Relaxed structures from a DFT study of Ta on In's site in InAl7N8 (Cm)

They can include metastable forms and reference structures, such as a clean host or a free molecule. Learned potentials proposed many of the starting structures, and made any amorphous part.

A periodic cell (Al56In7N64Ta, atomic moments summing to 1.2 μB), relaxed in r2SCAN:
128
Lattice="-10.1702 -6.3149 -0.003 10.1702 -6.3149 0.003 0.0301 -6.3149 10.9582" pbc="T T T"
In -5.079 -9.46 0.005
N -2.963 -9.484 0.013
N 1.962 -9.453 0.031
N -8.143 -6.311 0.008
Al -5.097 -6.313 0.038
N -3.143 -6.318 0.033
In 0.007 -6.336 0.011
N 2.125 -6.307 0.009
Al 5.062 -6.309 0.042
N 7.024 -6.309 0.024
In -5.066 -3.154 0.007
N 1.935 -3.15 0.028
N -2.946 -3.146 0.015
Al -0.012 -3.122 0.041
Al 2.541 -11.037 0.949
Al -2.557 -11.055 0.977
N -0.633 -8.063 0.997
Al -7.653 -7.883 0.956
Al -2.511 -7.909 0.955
Al 2.56 -7.883 0.959
Al 7.66 -7.877 0.966
N -5.762 -7.767 1.011
N 4.442 -7.773 1.021
N -5.748 -4.853 1.011
N 4.431 -4.843 1.018
Al -2.518 -4.731 0.958
Al 2.55 -4.731 0.957
N -0.64 -4.613 1.01
N -0.622 -1.592 0.985
N -0.673 -11.03 1.074
Al 0.003 -7.926 2.744
N -3.184 -11.07 2.777
Al -0.001 -11.056 2.798
N 1.914 -11.029 2.769
N -8.259 -7.906 2.767
Al -5.094 -7.871 2.751
N -3.173 -7.875 2.76
N 1.918 -7.91 2.767
Al 5.089 -7.87 2.761
N 7.005 -7.871 2.771
Al 10.167 -7.896 2.751
Al -5.089 -4.752 2.754
N -3.172 -4.752 2.762
Al 5.072 -4.751 2.765
Al 0.002 -4.713 2.756
N 1.917 -4.714 2.765
N -0.705 -9.479 3.524
N -5.784 -6.311 3.527
N 4.38 -6.314 3.529
N -0.697 -3.152 3.523
Al -2.48 -6.314 3.65
Al -2.484 -12.629 3.664
N -0.566 -12.638 3.692
Al 2.497 -12.627 3.655
Al -7.576 -9.465 3.653
N -5.654 -9.466 3.662
Al -2.594 -9.47 3.654
Al 2.605 -9.467 3.656
N 4.527 -9.469 3.667
Al 7.584 -9.471 3.657
N -0.559 -6.318 3.662
Al 2.491 -6.313 3.653
In -5.056 -12.629 5.476
N -2.947 -12.628 5.492
Al 0.001 -12.633 5.526
N 1.953 -12.624 5.508
N -8.036 -9.466 5.48
Al -5.086 -9.468 5.512
N -3.134 -9.47 5.504
In 0.03 -9.482 5.473
N 2.14 -9.468 5.487
Al 5.089 -9.469 5.52
N 7.044 -9.475 5.513
In -5.051 -6.311 5.479
N -2.938 -6.312 5.484
Al 0.001 -6.31 5.527
N 1.952 -6.311 5.504
In 0.019 -3.17 5.492
Al -2.515 -14.204 6.441
Al 2.567 -14.207 6.435
Al -2.517 -11.051 6.44
Al 7.669 -11.054 6.449
Al -7.594 -11.041 6.422
Al 2.572 -11.046 6.436
Al -2.515 -7.894 6.429
Al 2.572 -7.888 6.432
N -0.638 -14.093 6.494
N -0.637 -11.165 6.502
N -5.716 -10.934 6.489
N 4.449 -10.933 6.496
N -5.724 -8.004 6.49
N 4.446 -8.004 6.498
N -0.636 -7.791 6.485
N -0.622 -4.859 6.545
N -3.172 -14.216 8.245
Al 0.011 -14.173 8.233
N 1.932 -14.184 8.245
Al 0.017 -11.076 8.243
N 1.934 -11.062 8.245
N -8.213 -11.048 8.218
Al -5.078 -11.03 8.236
N -3.161 -11.034 8.248
Al 5.094 -11.024 8.238
N 7.008 -11.032 8.249
Al -5.079 -7.915 8.231
N -3.166 -7.919 8.234
Al 0.02 -7.934 8.209
N 1.925 -7.868 8.245
Al 5.089 -7.904 8.242
Al 0.042 -17.356 8.315
N -0.686 -12.621 9.011
N -5.762 -9.468 9.009
N 4.397 -9.467 9.01
N -0.732 -6.398 9.001
Al -2.482 -15.774 9.131
Al 2.522 -15.78 9.137
N -0.586 -15.734 9.113
Al -7.571 -12.601 9.131
Al -2.573 -12.628 9.136
Al 2.614 -12.625 9.137
N 4.541 -12.627 9.145
Al 7.534 -12.639 9.121
Al -2.473 -9.476 9.136
N -0.553 -9.486 9.141
Al 2.512 -9.467 9.138
N -5.653 -12.625 9.153
Ta 0.001 -18.806 10.792
Al 0.034 -15.888 10.945

A periodic cell (Al56In7N64Ta, charge -1, atomic moments summing to 1.6 μB), relaxed in r2SCAN:
128
Lattice="-10.1702 -6.3149 -0.003 10.1702 -6.3149 0.003 0.0301 -6.3149 10.9582" pbc="T T T"
In -5.076 -9.475 0
N -2.96 -9.491 0.011
N 1.957 -9.465 0.03
Al -5.121 -6.315 0.038
N -3.15 -6.315 0.031
In -0.005 -6.315 0.008
N 2.114 -6.315 0.008
N 6.979 -6.315 0.037
In -5.075 -3.155 0.001
N 1.957 -3.165 0.03
N -2.96 -3.139 0.012
N -8.068 -6.315 0.097
Al 5.039 -6.315 0.051
Al -2.516 -7.909 0.949
Al -2.516 -4.72 0.95
Al -2.525 -11.071 0.963
N -0.646 -11.05 1.009
Al 2.543 -11.045 0.974
N -0.636 -8.056 0.992
Al -7.626 -7.899 0.971
Al 2.543 -7.892 0.956
Al 7.645 -7.873 0.966
N -5.738 -7.786 1.021
N 4.421 -7.782 1.024
N -5.739 -4.845 1.021
N 4.421 -4.847 1.024
Al 2.542 -4.737 0.956
N -0.636 -4.574 0.992
N -0.645 -1.578 1.01
Al -0.006 -7.925 2.742
Al -0.006 -4.705 2.743
Al -0.01 -14.202 2.751
N -3.178 -11.074 2.77
Al -0.01 -11.058 2.75
N 1.907 -11.03 2.779
N -8.263 -7.915 2.776
Al -5.082 -7.874 2.757
N -3.164 -7.879 2.762
N 1.909 -7.913 2.765
Al 5.078 -7.875 2.761
N 6.993 -7.871 2.774
Al -5.082 -4.756 2.757
N -3.165 -4.752 2.762
Al 5.078 -4.754 2.761
N 1.909 -4.717 2.765
N -0.703 -9.484 3.519
N -5.787 -6.315 3.525
N 4.373 -6.315 3.523
N -0.704 -3.146 3.519
Al -2.487 -12.63 3.665
N -0.572 -12.63 3.688
Al 2.491 -12.63 3.657
Al -7.577 -9.47 3.651
N -5.651 -9.471 3.663
Al -2.589 -9.476 3.653
Al 2.593 -9.475 3.654
N 4.519 -9.474 3.666
Al 7.581 -9.469 3.656
Al -2.482 -6.315 3.654
N -0.563 -6.315 3.66
Al 2.483 -6.315 3.651
In -5.058 -12.63 5.47
N -2.95 -12.63 5.493
Al -0.009 -12.629 5.522
N 1.943 -12.63 5.509
N -8.037 -9.468 5.474
Al -5.082 -9.468 5.512
N -3.129 -9.467 5.508
In 0.02 -9.462 5.485
N 2.134 -9.476 5.476
Al 5.088 -9.476 5.515
N 7.041 -9.477 5.511
In -5.052 -6.315 5.478
N -2.938 -6.315 5.491
Al -0.001 -6.315 5.536
N 1.952 -6.315 5.5
In 0.02 -3.168 5.485
Al -2.525 -14.207 6.444
Al 2.555 -14.211 6.434
Al -2.525 -11.052 6.444
Al -7.591 -11.044 6.414
Al 2.555 -11.048 6.434
Al 2.579 -7.901 6.417
N -0.646 -14.096 6.49
N -0.646 -11.163 6.491
Al 7.668 -11.055 6.454
N -5.713 -10.935 6.481
N 4.432 -10.939 6.485
N -5.738 -8.006 6.482
N 4.457 -8.009 6.485
Al -2.503 -7.889 6.451
N -0.623 -7.777 6.535
N -0.623 -4.852 6.535
N -3.183 -14.216 8.246
Al -0.001 -14.183 8.234
N 1.92 -14.186 8.244
Al -0.001 -11.076 8.234
N 1.92 -11.073 8.244
N -8.204 -11.037 8.195
Al -5.104 -11.047 8.241
N -3.183 -11.043 8.246
Al 5.068 -11.023 8.229
N 6.967 -11.015 8.236
Al -5.102 -7.922 8.226
N -3.204 -7.929 8.233
N 1.966 -7.907 8.198
Al 5.066 -7.898 8.244
Al 0.046 -17.375 8.314
Al 0.046 -7.884 8.314
N -0.697 -12.63 9.005
N -5.778 -9.474 9.006
N 4.392 -9.47 9.008
N -0.877 -6.314 8.966
Al -2.49 -15.779 9.129
Al 2.509 -15.787 9.131
N -0.588 -15.748 9.121
Al -2.584 -12.63 9.136
Al 2.6 -12.629 9.135
N 4.526 -12.63 9.145
Al 7.454 -12.63 9.125
Al -2.49 -9.48 9.129
N -0.588 -9.511 9.121
Al 2.509 -9.473 9.131
Al -7.671 -12.629 9.168
N -5.685 -12.629 9.158
Ta 0.075 -6.315 10.673
Al 0.034 -15.898 10.955
Al 0.033 -9.362 10.956

A periodic cell (Al56In7N64Ta, charge +1, atomic moments summing to 0.7 μB), relaxed in r2SCAN:
128
Lattice="-10.1702 -6.3149 -0.003 10.1702 -6.3149 0.003 0.0301 -6.3149 10.9582" pbc="T T T"
In -5.078 -9.46 0
N -2.956 -9.472 0.01
N 1.94 -9.464 0.03
Al 0.006 -9.424 0.007
Al -5.106 -6.315 0.038
N -3.158 -6.315 0.027
N 2.132 -6.315 0.009
Al 5.074 -6.314 0.038
N 7.062 -6.315 0.031
Ta 10.077 -6.314 0.026
In -5.078 -3.169 0
N -2.955 -3.158 0.01
Al 0.006 -3.205 0.006
N 1.94 -3.165 0.029
N -8.218 -6.314 0.065
N -0.605 -10.96 0.948
N -0.605 -1.669 0.947
Al -2.549 -11.037 0.959
Al 2.527 -11.042 0.982
N -0.653 -8.004 1.012
Al -7.644 -7.902 0.979
Al -2.532 -7.889 0.956
Al 2.567 -7.885 0.963
Al 7.623 -7.908 0.961
N -5.771 -7.77 1.009
N 4.449 -7.78 1.014
N -5.772 -4.859 1.008
N 4.449 -4.848 1.014
Al -2.531 -4.741 0.956
Al 2.567 -4.744 0.963
N -0.653 -4.626 1.011
N -3.158 -11.067 2.756
Al 5.069 -11.071 2.756
Al 0.001 -11.027 2.771
N 1.901 -11.024 2.78
N -8.27 -7.92 2.778
Al -5.102 -7.873 2.753
N -3.184 -7.874 2.756
Al 0 -7.904 2.753
N 1.916 -7.907 2.766
Al 5.088 -7.876 2.759
N 7.013 -7.877 2.758
N -3.185 -4.756 2.756
Al 5.087 -4.752 2.759
Al 0.001 -4.725 2.752
N 1.916 -4.722 2.766
Al 0.001 -1.603 2.77
N -0.71 -9.471 3.506
N -5.8 -6.315 3.522
N 4.391 -6.315 3.526
N -0.71 -3.159 3.506
N -0.569 -12.629 3.643
Al -2.495 -6.315 3.649
Al -2.49 -12.63 3.652
Al 2.488 -12.63 3.662
Al -7.571 -9.482 3.662
N -5.651 -9.474 3.663
Al -2.601 -9.464 3.65
Al 2.599 -9.462 3.665
N 4.519 -9.469 3.666
Al 7.57 -9.481 3.653
N -0.571 -6.315 3.665
Al 2.5 -6.315 3.66
In -5.063 -12.63 5.483
N -2.949 -12.63 5.478
Al -0.007 -12.63 5.513
N 1.942 -12.63 5.507
N -8.042 -9.478 5.489
Al -5.093 -9.473 5.518
N -3.14 -9.473 5.501
In 0.016 -9.467 5.474
N 2.128 -9.467 5.492
Al 5.077 -9.471 5.521
N 7.031 -9.472 5.504
In -5.065 -6.315 5.474
N -2.954 -6.315 5.481
Al -0.009 -6.315 5.517
N 1.942 -6.315 5.511
In 0.016 -3.164 5.474
Al -2.526 -14.206 6.433
Al 2.563 -14.211 6.436
Al -7.608 -11.053 6.44
Al -2.527 -11.053 6.433
Al 7.642 -11.052 6.432
Al 2.563 -11.049 6.435
Al -2.528 -7.892 6.428
Al 2.562 -7.892 6.443
N -0.645 -14.097 6.486
N -0.646 -11.163 6.486
N -5.732 -10.939 6.499
N 4.442 -10.938 6.495
N -5.729 -8.007 6.492
N 4.438 -8.006 6.502
N -0.649 -7.774 6.505
N -0.649 -4.856 6.505
N -3.169 -14.222 8.245
Al 0.013 -14.183 8.225
N 1.929 -14.191 8.246
Al 0.013 -11.077 8.225
N 1.928 -11.069 8.245
Al 10.18 -11.058 8.239
Al -5.089 -11.04 8.243
N -3.169 -11.039 8.245
Al 5.093 -11.029 8.234
N 7.011 -11.029 8.244
Al -5.078 -7.916 8.231
N -3.159 -7.916 8.24
Al 0.009 -7.887 8.235
Al 5.081 -7.905 8.246
N -8.257 -11.071 8.256
N 1.913 -7.874 8.259
N -0.692 -12.63 9
N -5.774 -9.472 9.006
N 4.396 -9.473 9.008
Al -2.48 -15.78 9.13
N -0.556 -15.781 9.137
Al 2.513 -15.783 9.133
Al -2.58 -12.63 9.133
Al 2.62 -12.63 9.134
N 4.548 -12.63 9.148
Al 7.549 -12.63 9.117
Al -2.48 -9.481 9.13
N -0.556 -9.479 9.136
Al 2.513 -9.477 9.133
N -0.706 -6.315 9.075
Al -7.612 -12.629 9.163
N -5.682 -12.63 9.165
In 0.05 -12.63 10.949

A periodic cell (Al56In7N64Ta, atomic moments summing to 1.3 μB), relaxed in r2SCAN:
128
Lattice="-10.1702 -6.3149 -0.003 10.1702 -6.3149 0.003 0.0301 -6.3149 10.9582" pbc="T T T"
In -5.09 -9.453 0.008
N -2.973 -9.466 0.011
N 1.942 -9.455 0.027
Al 0.007 -9.446 0.035
N -8.255 -6.315 0.027
Al -5.127 -6.315 0.039
N -3.171 -6.315 0.028
N 2.131 -6.315 0.008
Al 5.098 -6.315 0.037
N 7.092 -6.316 0.021
In -5.091 -3.176 0.007
N -2.973 -3.165 0.011
Al 0.007 -3.184 0.035
N 1.941 -3.175 0.027
Al 2.479 -11.074 0.95
Al -7.692 -7.87 0.947
Al -2.519 -11.025 0.972
N -0.623 -10.902 1.025
N -0.66 -7.996 1.015
Al -2.536 -7.889 0.955
Al 2.569 -7.887 0.959
Al 7.65 -7.921 0.975
N -5.793 -7.768 1.012
N 4.452 -7.775 1.015
N -5.793 -4.862 1.012
N 4.452 -4.854 1.015
Al -2.536 -4.741 0.955
Al 2.568 -4.743 0.959
N -0.659 -4.634 1.014
N -0.624 -1.727 1.025
Al -5.112 -7.872 2.75
N -3.169 -11.067 2.768
Al 5.059 -11.072 2.753
Al 0.009 -11.022 2.775
N 1.909 -11.027 2.784
N -8.261 -7.918 2.78
N -3.189 -7.876 2.758
Al -0.004 -7.909 2.755
N 1.915 -7.909 2.764
Al 5.086 -7.875 2.762
N 7.001 -7.878 2.771
N -3.189 -4.755 2.758
Al 5.086 -4.755 2.762
Al -0.004 -4.721 2.755
N 1.915 -4.721 2.764
Al 0.008 -1.608 2.775
N -0.711 -9.465 3.529
N -5.798 -6.315 3.53
N 4.383 -6.315 3.527
N -0.711 -3.165 3.529
Al -2.496 -6.315 3.65
Al -2.483 -12.63 3.651
N -0.565 -12.63 3.664
Al 2.485 -12.63 3.659
Al -7.573 -9.476 3.656
N -5.653 -9.475 3.663
Al -2.6 -9.467 3.656
Al 2.598 -9.469 3.659
N 4.517 -9.47 3.666
Al 7.57 -9.478 3.659
N -0.571 -6.315 3.665
Al 2.494 -6.315 3.657
In -5.06 -12.63 5.48
N -2.949 -12.63 5.483
Al -0.009 -12.63 5.52
N 1.942 -12.63 5.512
In -10.147 -9.472 5.477
N -8.036 -9.474 5.487
Al -5.095 -9.474 5.517
N -3.144 -9.474 5.506
In 0.024 -9.474 5.48
N 2.135 -9.471 5.49
Al 5.076 -9.471 5.52
N 7.027 -9.471 5.509
In -5.062 -6.315 5.48
N -2.951 -6.315 5.484
Al -0.008 -6.315 5.517
N 1.945 -6.315 5.508
Al -2.526 -14.206 6.439
Al 2.565 -14.209 6.438
Al -7.604 -11.052 6.436
Al -2.527 -11.054 6.439
Al 2.566 -11.05 6.438
Al 7.649 -11.049 6.433
Al -2.521 -7.895 6.43
Al 2.566 -7.893 6.44
N -0.646 -14.096 6.498
N -0.646 -11.164 6.498
N -5.728 -10.94 6.496
N 4.443 -10.938 6.498
N -5.728 -8.007 6.495
N 4.443 -8.005 6.5
N -0.644 -7.783 6.493
N -0.644 -4.847 6.494
N -3.173 -14.222 8.248
Al 0.01 -14.187 8.238
N 1.927 -14.188 8.247
N -8.248 -11.061 8.239
Al 0.01 -11.072 8.238
N 1.927 -11.072 8.247
Al -5.095 -11.041 8.245
N -3.172 -11.038 8.248
Al 5.095 -11.027 8.238
N 7.008 -11.026 8.24
Al -5.075 -7.917 8.235
N -3.162 -7.919 8.237
Al 0.021 -7.888 8.227
N 1.923 -7.883 8.242
Al 5.075 -7.903 8.248
Al 0.021 -4.742 8.228
N -0.695 -12.63 9.007
N -5.776 -9.471 9.006
N 4.394 -9.474 9.009
N -0.695 -6.315 8.977
Al -2.479 -15.784 9.139
N -0.555 -15.784 9.147
Al 2.509 -15.785 9.135
Al -2.585 -12.63 9.137
Al 2.622 -12.63 9.137
N 4.55 -12.63 9.149
Al 7.579 -12.63 9.098
Al -2.48 -9.476 9.138
N -0.555 -9.474 9.147
Al 2.508 -9.475 9.135
Al -7.638 -12.63 9.177
N -5.69 -12.629 9.163
In 0.05 -12.63 10.956
Ta 9.912 -12.63 10.96

A periodic cell (Al28In3N32Ta, charge -1, atomic moments summing to 1.7 μB), relaxed in r2SCAN:
64
Lattice="-5.0701 6.3149 5.4776 5.0701 6.3149 -5.4776 -5.1002 6.3149 -5.4806" pbc="T T T"
Al -0.001 11.117 -8.215
N -0.719 9.526 -7.433
Al -2.614 9.509 -7.303
Al -2.528 12.642 -7.285
Al -2.597 15.786 -7.325
N -0.619 12.644 -7.223
Al -0.097 6.341 -5.458
N -2.974 6.416 -5.528
Al -5.112 9.47 -5.453
In -0.007 9.523 -5.466
N 2.106 9.479 -5.454
N -2.982 12.637 -5.452
In -5.092 12.667 -5.474
N -3.102 15.741 -5.464
Al -5.065 15.872 -5.486
N 1.854 6.336 -5.45
N -3.157 9.516 -5.444
Ta -5.034 18.719 -5.319
N -0.677 7.818 -4.472
Al -2.556 7.932 -4.525
Al 2.54 7.892 -4.539
N -5.743 7.964 -4.547
N -5.743 10.95 -4.483
Al -2.532 11.077 -4.495
Al -2.533 14.201 -4.5
N -5.742 14.386 -4.486
N -0.651 11.19 -4.386
N -5.951 17.243 -4.424
Al -5.079 7.843 -2.785
N -3.149 4.71 -2.656
Al -0.069 4.77 -2.721
N 1.842 4.778 -2.691
N -3.171 7.931 -2.709
Al -0.027 7.889 -2.732
N 1.899 7.879 -2.726
Al -5.1 11.042 -2.735
N -3.182 11.061 -2.696
N -3.19 14.239 -2.699
Al -5.107 14.272 -2.731
Al 0.009 11.103 -2.595
N -0.72 6.338 -1.952
N -5.784 9.451 -2.013
Al -7.593 12.664 -1.855
N -5.674 12.653 -1.85
Al -2.493 3.158 -1.803
N -0.581 3.178 -1.808
Al -2.603 6.333 -1.819
Al -2.519 9.485 -1.814
N -0.609 9.45 -1.825
Al -2.603 12.656 -1.798
N -0.709 12.688 -1.845
N -3.138 6.339 0.042
In -5.158 9.47 -0.022
N -3.04 9.49 0
Al -5.096 6.329 0.086
Al -2.532 7.945 0.947
Al -7.724 11.099 0.938
Al -2.522 4.746 0.954
Al -2.684 11.064 0.964
N -5.79 11.183 1.003
N -5.729 7.787 1.062
N -3.14 4.765 2.757
Al -5.082 7.892 2.804
N -3.164 7.917 2.753

A periodic cell (Al28In3N32Ta, charge -1, atomic moments summing to 1.8 μB), relaxed in r2SCAN:
64
Lattice="-5.0701 6.3149 5.4776 5.0701 6.3149 -5.4776 -5.1002 6.3149 -5.4806" pbc="T T T"
Al 0.006 11.028 -8.163
N -0.716 9.474 -7.42
Al -2.603 9.501 -7.321
Al -2.499 12.64 -7.34
N -0.573 12.64 -7.29
Al -2.603 15.78 -7.321
N -3.157 6.325 -5.472
N 1.65 6.326 -5.467
Ta 4.726 6.325 -5.462
In 0.017 9.434 -5.465
Al -5.074 9.515 -5.452
N -3.15 9.52 -5.468
N 2.133 9.459 -5.456
In -5.051 12.64 -5.49
N -2.942 12.641 -5.486
Al -5.074 15.766 -5.452
N -3.15 15.762 -5.468
Al -0.2 6.325 -5.446
Al 2.577 7.811 -4.573
N -0.776 7.802 -4.45
Al -2.655 7.901 -4.528
N -5.732 10.962 -4.471
Al -2.519 11.073 -4.517
N -0.639 11.159 -4.478
Al -2.519 14.209 -4.517
N -5.732 14.318 -4.471
N -5.632 8.068 -4.437
N -5.633 17.212 -4.437
N -3.17 4.719 -2.671
Al -0.023 4.771 -2.745
N 1.905 4.769 -2.739
Al -5.065 7.938 -2.685
N -3.171 7.932 -2.671
Al -0.023 7.88 -2.745
N 1.905 7.881 -2.739
Al -5.104 11.061 -2.715
N -3.174 11.062 -2.709
Al 0.021 11.059 -2.741
Al -5.104 14.22 -2.715
N -3.175 14.219 -2.71
N -0.701 6.325 -1.954
N -0.625 12.641 -2.01
N -5.786 9.492 -1.943
Al -2.482 3.143 -1.81
N -0.559 3.171 -1.817
Al -2.587 6.326 -1.813
Al -2.481 9.509 -1.81
N -0.559 9.48 -1.817
Al -7.675 12.64 -1.817
N -5.755 12.64 -1.834
Al -2.573 12.641 -1.735
Al -5.082 6.326 0.042
N -3.131 6.326 0.039
In -5.054 9.533 0.012
N -2.938 9.507 0.021
Al -2.493 11.155 0.905
Al -2.509 4.73 0.955
N -5.709 7.808 0.999
Al -2.509 7.922 0.954
Al -7.725 11.065 0.95
N -5.846 11.164 1.027
Al -5.049 7.908 2.736
N -3.155 4.739 2.75
N -3.155 7.912 2.751

A periodic cell (Al28In3N32Ta, charge +2), relaxed in HSE06:
64
Lattice="-5.0701 6.3149 5.4776 5.0701 6.3149 -5.4776 -5.1002 6.3149 -5.4806" pbc="T T T"
Al -0.014 11.044 -8.167
N -0.724 9.486 -7.447
Al -2.614 9.48 -7.313
Al -2.522 12.63 -7.302
N -0.595 12.63 -7.296
Al -2.614 15.779 -7.313
N -3.174 6.315 -5.471
N 1.932 6.315 -5.451
Ta 5.046 6.314 -5.468
Al -5.095 9.506 -5.474
N -3.163 9.477 -5.456
In -0.008 9.479 -5.485
N 2.11 9.462 -5.465
In -5.091 12.63 -5.48
N -2.985 12.63 -5.475
Al -5.095 15.753 -5.475
N -3.163 15.782 -5.456
Al -0.039 6.315 -5.449
Al -0.024 12.63 -5.432
N -0.69 7.781 -4.486
N -5.706 7.898 -4.537
Al -2.556 7.932 -4.506
Al 2.494 7.896 -4.523
N -5.746 10.926 -4.468
Al -2.544 11.064 -4.524
Al -2.544 14.195 -4.524
N -5.746 14.334 -4.469
N -5.706 17.36 -4.536
N -0.662 11.166 -4.449
N -3.186 4.716 -2.714
Al -0.024 4.764 -2.733
N 1.904 4.755 -2.726
Al -5.085 7.901 -2.69
N -3.186 7.914 -2.714
Al -0.024 7.866 -2.733
N 1.905 7.874 -2.726
Al -5.101 11.029 -2.724
N -3.174 11.042 -2.708
Al 0.006 11.031 -2.731
Al -5.101 14.231 -2.724
N -3.174 14.217 -2.708
N -0.711 6.315 -1.953
N -5.794 9.458 -1.97
Al -7.594 12.63 -1.868
Al -2.5 3.154 -1.822
N -0.577 3.161 -1.818
Al -2.597 6.315 -1.82
Al -2.5 9.476 -1.821
N -0.577 9.469 -1.819
N -5.686 12.63 -1.811
Al -2.645 12.63 -1.827
N -0.662 12.63 -1.82
N -3.144 6.315 0.029
In -5.078 9.466 -0.008
N -2.961 9.482 0.013
Al -2.527 4.734 0.95
Al -2.527 7.896 0.95
N -5.732 7.778 1.028
Al -7.627 11.013 0.971
Al -2.576 11.049 0.955
N -5.761 11.163 0.991
Al -5.064 7.914 2.746
N -3.166 4.751 2.767
N -3.166 7.879 2.767

A periodic cell (Al28In3N32Ta, charge +1, net moment 1 μB), relaxed in HSE06:
64
Lattice="-5.0701 6.3149 5.4776 5.0701 6.3149 -5.4776 -5.1002 6.3149 -5.4806" pbc="T T T"
Al -0.009 11.03 -8.194
N -0.722 9.479 -7.452
Al -2.61 9.474 -7.311
Al -2.508 12.63 -7.312
N -0.584 12.629 -7.317
Al -2.609 15.786 -7.31
Al -5.081 9.519 -5.476
N -3.146 9.479 -5.457
In 0.002 9.477 -5.491
N 2.117 9.471 -5.466
In -5.076 12.629 -5.492
N -2.969 12.63 -5.482
Al -5.082 15.741 -5.475
N -3.146 15.781 -5.457
N -3.12 6.316 -5.428
Al -0.017 6.315 -5.444
N 1.97 6.315 -5.45
Ta 4.999 6.32 -5.446
Al -0.02 12.629 -5.444
N -0.673 7.782 -4.487
Al -2.551 7.903 -4.509
Al 2.533 7.908 -4.523
N -5.689 7.976 -4.536
N -5.743 10.943 -4.471
Al -2.536 11.059 -4.526
N -0.655 11.165 -4.464
Al -2.536 14.2 -4.526
N -5.743 14.316 -4.472
N -5.69 17.284 -4.541
N -3.177 4.712 -2.706
Al -0.011 4.759 -2.741
N 1.918 4.753 -2.728
Al -5.078 7.914 -2.712
N -3.176 7.917 -2.706
Al -0.011 7.871 -2.74
N 1.918 7.877 -2.728
Al -5.102 11.037 -2.725
N -3.18 11.037 -2.715
Al 0.001 11.059 -2.729
Al -5.102 14.222 -2.726
N -3.179 14.222 -2.714
N -0.702 6.315 -1.965
N -5.792 9.466 -1.972
N -0.706 12.627 -1.878
Al -2.49 3.152 -1.824
N -0.566 3.161 -1.827
Al -2.592 6.314 -1.825
Al -2.491 9.477 -1.824
N -0.566 9.467 -1.827
Al -7.613 12.631 -1.809
N -5.677 12.63 -1.801
Al -2.624 12.629 -1.841
N -3.142 6.314 0.024
In -5.068 9.468 -0.012
N -2.953 9.473 0.011
Al -2.524 4.742 0.956
N -5.725 7.779 1.015
Al -2.525 7.888 0.955
Al -7.623 11.043 0.969
Al -2.535 11.036 0.954
N -5.744 11.163 0.991
N -3.163 4.757 2.773
Al -5.068 7.883 2.75
N -3.163 7.873 2.772

A periodic cell (Al28In3N32Ta, net moment 2 μB), relaxed in HSE06:
64
Lattice="-5.0701 6.3149 5.4776 5.0701 6.3149 -5.4776 -5.1002 6.3149 -5.4806" pbc="T T T"
Al -0.032 11.072 -8.218
N -0.721 9.497 -7.46
Al -2.609 9.493 -7.318
Al -2.511 12.642 -7.295
N -0.59 12.635 -7.252
Al -2.614 15.793 -7.296
N -3.059 6.317 -5.476
Al -0.048 6.323 -5.455
N 1.912 6.331 -5.46
N -3.132 9.5 -5.46
In -0.007 9.476 -5.506
N 2.104 9.465 -5.469
In -5.084 12.615 -5.482
N -2.976 12.644 -5.466
Al -5.102 15.831 -5.449
N -3.153 15.795 -5.447
N -0.679 7.792 -4.478
Al -2.562 7.914 -4.539
Al 2.517 7.896 -4.506
N -5.737 10.898 -4.493
Al -2.544 11.066 -4.528
N -0.658 11.153 -4.467
Al -2.536 14.215 -4.515
N -5.733 14.336 -4.494
N -5.715 17.36 -4.503
N -5.767 7.927 -4.418
N -3.193 4.735 -2.711
Al -0.022 4.786 -2.74
N 1.904 4.777 -2.723
Al -5.102 7.898 -2.684
N -3.187 7.922 -2.714
Al -0.026 7.878 -2.725
N 1.892 7.887 -2.705
Al -5.114 11.016 -2.741
N -3.198 11.035 -2.722
Al 0.001 11.019 -2.747
Al -5.109 14.245 -2.745
N -3.191 14.235 -2.712
N -0.714 6.33 -1.952
N -0.757 12.567 -1.959
N -0.605 3.217 -1.85
N -5.795 9.47 -1.936
Al -2.506 3.175 -1.831
Al -2.601 6.324 -1.828
Al -2.501 9.484 -1.829
N -0.581 9.468 -1.824
N -5.671 12.636 -1.837
Al -2.671 12.629 -1.841
Al -7.591 12.661 -1.839
Al 0.009 3.075 -0.014
N -3.134 6.321 0.029
In -5.065 9.478 0.023
N -2.951 9.501 0.006
Al -5.089 6.323 0.069
Al -2.515 4.729 0.946
Al -2.51 7.915 0.935
Al -7.643 11.061 0.956
Al -2.505 11.083 0.952
N -5.755 11.178 0.994
N -5.719 7.79 1.059
N -3.132 7.903 2.733
N -3.16 4.762 2.764
Al -5.049 7.916 2.82
Ta -5.088 6.448 5.303
